Relaxed structures: P-31m InSiTe3(0001) on C2221 Y3TaO7(110)

2 cells of InSiTe3(0001) on 2 of Y3TaO7(110), with [11-20] along [001]; the film is strained by +4.9% and +4.8% in the plane and −3.9% along its normal. The learned potential PET-MAD placed the film on the substrate, for up to three pairs of terminations. DFT then relaxed up to 6 Å on each side of the interface, with the rest of the substrate held and the rest of the film rigid, and the same atoms of each slab alone.

The interface (16 In, 84 O, 16 Si, 12 Ta, 48 Te and 36 Y atoms), relaxed in r2SCAN+rVV10:
212
Lattice="0 7.4245 0 -12.8481 0 0 0 0 57.6" pbc="T T F"
O -9.116 2.911 6.623
O -2.692 2.911 6.623
O -6.574 3.998 7.796
O -0.15 3.998 7.796
O -6.636 7.154 7.782
O -0.212 7.154 7.782
O -9.013 5.577 7.891
O -2.589 5.577 7.891
O -10.273 0.383 8.061
O -3.849 0.383 8.061
Ta -8.492 3.655 8.094
Ta -2.068 3.655 8.094
Y -11.876 1.955 8.231
Y -5.452 1.955 8.231
Y -11.462 5.593 8.234
Y -5.038 5.593 8.234
Ta -8.443 7.366 8.419
Ta -2.019 7.366 8.419
O -7.814 1.823 8.765
O -1.39 1.823 8.765
O -10.462 3.604 8.843
O -4.038 3.604 8.843
O -8.305 3.871 10.297
O -1.881 3.871 10.297
O -8.434 7.16 10.263
O -2.01 7.16 10.263
O -11.773 1.746 10.36
O -5.349 1.746 10.36
O -11.733 5.653 10.416
O -5.309 5.653 10.416
Y -7.485 1.853 11.083
Y -1.061 1.853 11.083
Y -10.441 3.727 11.084
Y -4.017 3.727 11.084
Y -10.739 0 11.538
Y -4.315 0 11.538
Y -7.357 5.468 11.492
Y -0.933 5.468 11.492
O -9.542 1.867 12.109
O -3.118 1.867 12.109
O -9.446 5.568 12.163
O -3.022 5.568 12.163
O -6.532 0.188 12.367
O -0.108 0.188 12.367
O -6.658 3.405 12.464
O -0.234 3.405 12.464
O -6.94 5.568 13.947
O -0.516 5.568 13.947
O -10.857 7.236 13.861
O -4.433 7.236 13.861
O -10.906 4.02 14.012
O -4.482 4.02 14.012
Ta -12.786 3.712 14.35
Ta -6.362 3.712 14.35
Ta -12.794 0 14.362
Ta -6.37 0 14.362
Y -9.802 1.91 14.353
Y -3.378 1.91 14.353
Y -9.354 5.622 14.358
Y -2.93 5.622 14.358
O -8.249 0.308 14.699
O -1.825 0.308 14.699
O -12.216 1.856 14.764
O -5.792 1.856 14.764
O -8.299 3.524 14.85
O -1.875 3.524 14.85
O -12.498 7.117 16.248
O -6.074 7.117 16.248
O -12.624 3.9 16.344
O -6.2 3.9 16.344
O -9.71 1.856 16.548
O -3.286 1.856 16.548
O -9.627 5.568 16.607
O -3.203 5.568 16.607
Y -11.814 1.802 17.18
Y -5.39 1.802 17.18
Y -8.414 3.712 17.232
Y -1.99 3.712 17.232
Y -8.64 0 17.549
Y -2.216 0 17.549
Y -11.663 5.515 17.602
Y -5.239 5.515 17.602
O -7.426 1.856 18.174
O -1.002 1.856 18.174
O -7.343 5.568 18.233
O -0.919 5.568 18.233
O -10.853 0.188 18.438
O -4.429 0.188 18.438
O -10.979 3.405 18.534
O -4.555 3.405 18.534
O -8.759 7.237 19.908
O -8.774 3.988 19.976
O -2.347 3.951 19.987
O -11.269 5.567 20.005
O -4.834 5.565 20.01
O -2.351 7.217 19.997
Ta -10.704 0.001 20.408
Y -7.734 1.931 20.368
Ta -10.639 3.726 20.423
Ta -4.222 3.699 20.418
Y -7.26 5.593 20.421
Y -0.838 5.568 20.436
Ta -4.286 7.415 20.433
Y -1.274 1.916 20.471
O -6.186 0.319 20.82
O -10.148 1.849 20.799
O -6.157 3.479 20.838
O -12.587 0.263 20.922
O -3.71 1.831 20.877
O -12.552 3.498 20.913
O -10.281 7.071 22.235
O -4.131 7.016 22.349
O -10.344 3.902 22.421
O -4.041 3.983 22.387
O -7.706 2.053 22.557
O -1.289 2.088 22.644
O -1.185 5.407 22.624
O -7.429 5.525 22.642
Y -9.739 1.627 23.247
Y -12.555 3.707 23.242
Y -6.218 3.651 23.163
Y -6.632 0.203 23.293
Y -3.278 1.605 23.336
Y -0.118 7.4 23.51
Y -3.109 5.569 23.675
Y -9.569 5.655 23.755
O -5.322 1.831 23.875
O -11.738 1.763 23.992
O -11.73 5.632 24.165
O -8.566 0.11 24.263
O -2.228 7.414 24.293
O -5.15 5.119 24.774
Te -7.951 3.815 26.086
Si -5.845 5.168 26.24
Te -2.747 3.419 26.34
Te -5.807 0.278 26.56
Te -0.799 7.162 26.846
Te -11.619 3.523 26.927
Te -9.755 7.169 27.009
Si -11.732 1.095 27.706
In -3.222 1.018 28.023
In -1.056 4.581 28.482
Si -5.318 4.7 28.567
In -7.63 0.842 28.77
In -9.925 4.875 28.943
Te -3.417 5.939 29.75
Te -5.248 2.432 29.779
Si -11.803 1.099 29.989
Te -7.268 5.675 30.05
Te -1.134 2.311 30.438
Te -9.597 2.287 30.576
Te -11.933 6.076 30.689
Te -11.761 3.569 33.685
Te -7.472 3.585 33.686
Te -3.208 3.588 33.686
Te -9.632 7.3 33.686
Te -5.337 7.281 33.685
Te -1.048 7.297 33.686
Si -11.765 1.106 34.359
Si -5.341 4.818 34.359
In -7.478 1.105 35.517
In -3.198 1.097 35.515
In -9.622 4.809 35.515
In -1.054 4.817 35.517
Si -11.763 1.105 36.673
Si -5.339 4.818 36.673
Te -9.633 2.34 37.349
Te -1.048 2.34 37.346
Te -5.336 2.355 37.349
Te -11.76 6.067 37.349
Te -7.472 6.053 37.346
Te -3.209 6.052 37.349
Te -11.761 3.569 40.611
Te -7.472 3.585 40.613
Te -3.208 3.588 40.612
Te -9.632 7.3 40.612
Te -5.337 7.281 40.611
Te -1.048 7.297 40.613
Si -11.765 1.106 41.286
Si -5.341 4.818 41.286
In -7.478 1.105 42.444
In -3.198 1.097 42.441
In -9.622 4.809 42.441
In -1.054 4.817 42.444
Si -11.763 1.105 43.599
Si -5.339 4.818 43.599
Te -9.633 2.34 44.276
Te -1.048 2.34 44.272
Te -5.336 2.355 44.275
Te -11.76 6.067 44.275
Te -7.472 6.053 44.272
Te -3.209 6.052 44.276
Te -11.761 3.569 47.538
Te -7.472 3.585 47.539
Te -3.208 3.588 47.539
Te -9.632 7.3 47.539
Te -5.337 7.281 47.538
Te -1.048 7.297 47.539
Si -11.765 1.106 48.204
Si -5.341 4.819 48.204
In -7.475 1.104 49.364
In -3.195 1.099 49.362
In -9.619 4.811 49.362
In -1.051 4.816 49.364
Si -11.767 1.102 50.505
Si -5.343 4.814 50.505
Te -9.639 2.331 51.176
Te -1.049 2.333 51.175
Te -5.338 2.354 51.177
Te -7.473 6.045 51.175
Te -3.215 6.043 51.176
Te -11.762 6.066 51.177

The strained slab of P-31m InSiTe3(0001) alone (16 In, 16 Si and 48 Te atoms), relaxed in r2SCAN+rVV10:
80
Lattice="0 7.4245 0 -12.8481 0 0 0 0 38.4" pbc="T T F"
Te -11.846 3.516 6.998
Te -7.546 3.537 6.998
Te -3.3 3.537 6.998
Te -9.724 7.25 6.998
Te -5.423 7.228 6.999
Te -1.122 7.248 6.998
Si -11.847 1.052 7.682
Si -5.423 4.763 7.682
In -7.559 1.052 8.826
In -3.285 1.051 8.826
In -9.709 4.764 8.826
In -1.134 4.762 8.826
Si -11.845 1.05 9.986
Si -5.422 4.762 9.986
Te -9.716 2.283 10.658
Te -5.421 2.295 10.662
Te -1.126 2.28 10.659
Te -11.846 6.007 10.662
Te -7.551 5.995 10.659
Te -3.292 5.994 10.656
Te -11.842 3.514 13.854
Te -7.553 3.53 13.855
Te -3.289 3.533 13.854
Te -9.713 7.245 13.854
Te -5.418 7.226 13.854
Te -1.129 7.242 13.855
Si -11.847 1.051 14.528
Si -5.423 4.763 14.528
In -7.559 1.05 15.686
In -3.279 1.042 15.683
In -9.703 4.754 15.683
In -1.135 4.762 15.686
Si -11.844 1.05 16.842
Si -5.42 4.763 16.842
Te -9.714 2.285 17.518
Te -5.417 2.3 17.517
Te -1.129 2.285 17.514
Te -11.841 6.012 17.517
Te -7.553 5.998 17.514
Te -3.29 5.997 17.518
Te -11.842 3.514 20.78
Te -7.553 3.53 20.781
Te -3.289 3.533 20.781
Te -9.713 7.245 20.781
Te -5.418 7.226 20.78
Te -1.129 7.242 20.781
Si -11.847 1.051 21.454
Si -5.423 4.763 21.454
In -7.559 1.05 22.613
In -3.279 1.042 22.61
In -9.703 4.754 22.61
In -1.135 4.762 22.613
Si -11.844 1.05 23.768
Si -5.42 4.763 23.768
Te -9.714 2.285 24.445
Te -5.417 2.3 24.444
Te -1.129 2.285 24.441
Te -11.841 6.012 24.444
Te -7.553 5.998 24.441
Te -3.29 5.997 24.445
Te -11.842 3.514 27.706
Te -7.553 3.53 27.708
Te -3.289 3.533 27.707
Te -9.713 7.245 27.707
Te -5.418 7.226 27.706
Te -1.129 7.242 27.708
Si -11.846 1.051 28.372
Si -5.422 4.764 28.372
In -7.556 1.049 29.533
In -3.276 1.044 29.53
In -9.7 4.756 29.53
In -1.132 4.761 29.533
Si -11.848 1.047 30.674
Si -5.424 4.759 30.674
Te -9.72 2.276 31.344
Te -5.419 2.299 31.346
Te -1.13 2.278 31.343
Te -11.843 6.011 31.346
Te -7.554 5.99 31.343
Te -3.296 5.988 31.344

The interface (16 In, 84 O, 16 Si, 12 Ta, 48 Te and 36 Y atoms), relaxed in r2SCAN+rVV10:
212
Lattice="0 7.4245 0 -12.8481 0 0 0 0 57.6" pbc="T T F"
O -10.548 3.737 6.981
O -4.124 3.737 6.981
O -7.382 1.874 7.129
O -0.958 1.874 7.129
O -7.415 5.501 7.337
O -0.991 5.501 7.337
Y -9.498 1.954 7.688
Y -3.074 1.954 7.688
Y -12.584 3.684 7.835
Y -6.16 3.684 7.835
Y -9.423 5.281 8.098
Y -2.999 5.281 8.098
Y -6.603 7.416 8.176
Y -0.179 7.416 8.176
O -11.543 1.722 8.748
O -5.119 1.722 8.748
O -11.442 5.785 8.718
O -5.018 5.785 8.718
O -8.778 0.171 8.956
O -2.354 0.171 8.956
O -8.801 3.376 9.112
O -2.377 3.376 9.112
O -6.569 3.981 10.494
O -0.145 3.981 10.494
O -6.606 7.205 10.491
O -0.182 7.205 10.491
O -9.032 5.548 10.565
O -2.607 5.548 10.565
Y -11.878 1.871 10.933
Y -5.454 1.871 10.933
Y -11.466 5.624 10.916
Y -5.042 5.624 10.916
Ta -8.446 3.713 10.985
Ta -2.022 3.713 10.985
Ta -8.531 7.417 10.96
Ta -2.107 7.417 10.96
O -10.393 0.242 11.406
O -3.969 0.242 11.406
O -7.907 1.852 11.371
O -1.483 1.852 11.371
O -10.393 3.516 11.454
O -3.97 3.516 11.454
O -8.177 7.117 12.844
O -1.753 7.117 12.844
O -8.303 3.9 12.94
O -1.879 3.9 12.94
O -11.813 1.856 13.145
O -5.388 1.856 13.145
O -11.73 5.568 13.203
O -5.306 5.568 13.203
Y -7.493 1.802 13.776
Y -1.069 1.802 13.776
Y -10.516 3.712 13.828
Y -4.092 3.712 13.828
Y -10.742 0 14.146
Y -4.318 0 14.146
Y -7.341 5.515 14.198
Y -0.917 5.515 14.198
O -9.528 1.856 14.771
O -3.105 1.856 14.771
O -9.446 5.568 14.829
O -3.022 5.568 14.829
O -6.532 0.188 15.034
O -0.108 0.188 15.034
O -6.658 3.405 15.13
O -0.234 3.405 15.13
O -10.857 7.236 16.528
O -4.433 7.236 16.528
O -6.94 5.568 16.613
O -0.516 5.568 16.613
O -10.906 4.02 16.678
O -4.482 4.02 16.678
Ta -12.794 0 17.028
Ta -6.37 0 17.028
Y -9.802 1.91 17.02
Y -3.378 1.91 17.02
Ta -12.786 3.712 17.016
Ta -6.362 3.712 17.016
Y -9.354 5.622 17.025
Y -2.93 5.622 17.025
O -8.249 0.308 17.366
O -1.825 0.308 17.366
O -12.216 1.856 17.431
O -5.792 1.856 17.431
O -8.299 3.524 17.516
O -1.875 3.524 17.516
O -12.498 7.117 18.914
O -6.074 7.117 18.914
O -12.624 3.9 19.01
O -6.2 3.9 19.01
O -9.711 1.798 19.201
O -3.282 1.852 19.204
O -9.601 5.583 19.266
O -3.179 5.577 19.265
Y -11.818 1.765 19.837
Y -8.405 3.697 19.842
Y -5.363 1.773 19.884
Y -2.01 3.704 19.868
Y -11.674 5.539 20.245
Y -2.256 0.001 20.295
Y -5.23 5.566 20.286
Y -8.641 7.404 20.279
O -7.447 1.903 20.946
O -0.998 1.899 20.925
O -4.39 0.165 21.04
O -10.71 3.457 21.024
O -7.355 5.466 20.998
O -0.922 5.497 20.993
O -10.844 0.147 21.081
O -4.304 3.498 21.096
O -11.313 5.513 22.581
O -8.727 7.214 22.584
O -2.284 7.266 22.593
O -4.848 5.574 22.655
Ta -10.705 3.621 22.871
Ta -4.271 3.701 22.962
O -2.366 4.061 23.11
Ta -10.694 7.365 23.087
Ta -4.258 0.017 23.214
Y -7.711 1.878 23.163
Y -1.309 1.894 23.165
O -8.885 4.074 23.211
Y -7.207 5.609 23.172
Y -0.807 5.626 23.154
O -6.178 0.311 23.341
O -10.146 1.812 23.295
O -12.536 0.317 23.41
O -3.726 1.91 23.4
O -12.504 3.384 23.449
O -6.128 3.438 23.414
O -10.259 6.687 24.834
O -3.848 7.009 24.889
Te -3.866 4.845 26.203
Te -1.651 1.351 26.442
Te -12.506 5.147 26.41
Te -7.963 5.123 26.389
Si -10.172 6.52 26.5
Te -6.038 1.337 26.554
Te -10.052 1.764 26.597
Si -3.845 2.499 27.062
In -5.918 6.248 28.148
In -12.339 2.669 28.259
In -1.567 6.341 28.278
In -8.006 2.515 28.529
Si -10.197 6.398 28.93
Si -3.776 2.52 29.358
Te -12.254 0.154 29.944
Te -3.76 0.037 30.019
Te -1.682 3.818 30.031
Te -10.236 4.04 29.961
Te -8.107 7.41 30.032
Te -5.83 3.848 30.102
Te -10.186 1.334 33.316
Te -5.897 1.35 33.317
Te -1.634 1.353 33.316
Te -3.762 5.046 33.316
Te -12.322 5.062 33.317
Te -8.058 5.065 33.316
Si -3.767 2.583 33.99
Si -10.191 6.295 33.99
In -12.328 2.582 35.148
In -8.048 2.574 35.145
In -5.904 6.294 35.148
In -1.624 6.287 35.145
Si -3.765 2.583 36.303
Si -10.189 6.295 36.303
Te -12.322 0.105 36.976
Te -8.058 0.105 36.98
Te -3.761 0.12 36.979
Te -10.185 3.832 36.979
Te -5.898 3.818 36.976
Te -1.634 3.817 36.98
Te -10.186 1.334 40.242
Te -5.897 1.35 40.243
Te -1.634 1.353 40.243
Te -3.762 5.046 40.242
Te -12.322 5.062 40.243
Te -8.058 5.065 40.243
Si -3.767 2.583 40.916
Si -10.191 6.295 40.916
In -12.328 2.582 42.075
In -8.048 2.574 42.072
In -5.904 6.294 42.075
In -1.624 6.287 42.072
Si -3.765 2.583 43.23
Si -10.189 6.295 43.23
Te -12.322 0.105 43.903
Te -8.058 0.105 43.907
Te -3.761 0.12 43.906
Te -10.185 3.832 43.906
Te -5.898 3.818 43.903
Te -1.634 3.817 43.907
Te -10.186 1.334 47.168
Te -5.897 1.35 47.169
Te -1.634 1.353 47.169
Te -3.762 5.046 47.168
Te -12.322 5.062 47.169
Te -8.058 5.065 47.169
Si -3.767 2.584 47.834
Si -10.191 6.296 47.834
In -12.325 2.581 48.995
In -8.044 2.576 48.992
In -5.901 6.293 48.995
In -1.62 6.288 48.992
Si -3.768 2.579 50.136
Si -10.193 6.291 50.136
Te -12.323 0.098 50.805
Te -8.064 0.096 50.806
Te -3.763 0.119 50.808
Te -10.187 3.831 50.808
Te -5.899 3.81 50.805
Te -1.64 3.808 50.806
